Cu2CdHg3Ga2Se8 (C2)

Cu2CdHg3Ga2Se8 was derived from CuHg2GaSe4 (I-42m; itself a constructed crystal) by replacing 25% of the Hg by Cd in an ordered pattern.

How was it computed?
VASP relaxed the cell in r2SCAN, with PBE PAW potentials (Cu, Ga_d, Se, Cd, Hg), a 500 eV cutoff, Gaussian smearing of 0.02 eV. That geometry also served for the hybrid HSE06 (VASP). A copy was also relaxed with PBEsol (VASP).

Computing times, on virtual CPUs of a shared Intel Xeon server
Method | k-points | One run
r2SCAN (VASP) | 4×4×3 | not given
r2SCAN (GPAW) | 4×4×3 | 14 min on 8 CPUs
PBEsol (VASP) | 4×4×3 | not given
HSE06 (VASP) | 2×2×2 | not given
One run is the wall time to compute the 16-atom cell from scratch, at fixed geometry with those k-points, plus any analysis of its bands, orbitals and charges, which differs between methods.

Spin-orbit coupling is left out of the properties listed below, though the crystal holds Hg.

Where are the atoms?
The crystal is monoclinic (C2). Its primitive cell in extended XYZ format, in Å:
16
Lattice="-2.9173 2.9176 5.9826 2.9173 -2.9176 5.9826 5.8348 5.8356 0" pbc="T T T"
Cu 0.014 0.014 11.963
Cu 2.904 2.904 5.981
Ga 5.83 5.832 5.985
Ga 2.922 2.922 0.003
Se -1.451 1.47 7.291
Se 4.37 1.467 7.277
Se 1.462 1.444 4.67
Se 4.389 4.387 10.674
Se 7.3 4.369 7.277
Se 1.451 4.365 7.291
Se 1.455 1.474 10.652
Se 4.364 4.366 4.691
Cd 0 2.918 8.972
Hg 2.917 5.836 2.994
Hg 0 2.918 2.991
Hg 5.835 2.918 2.992

What does the calculation predict?
Method | Band gap (eV) | Formation energy (eV/atom) | Volume per atom (Å³)
r2SCAN | 0.00 | −0.456 | 25.46
HSE06 | 0.68 | n/a | n/a
PBEsol | 0.00 | −0.358 | 24.97

It has no band gap in r2SCAN.

What is known of its stability?
At 0 K, the machine-learned potential PET-OMat-S finds no imaginary vibration at the zone centre.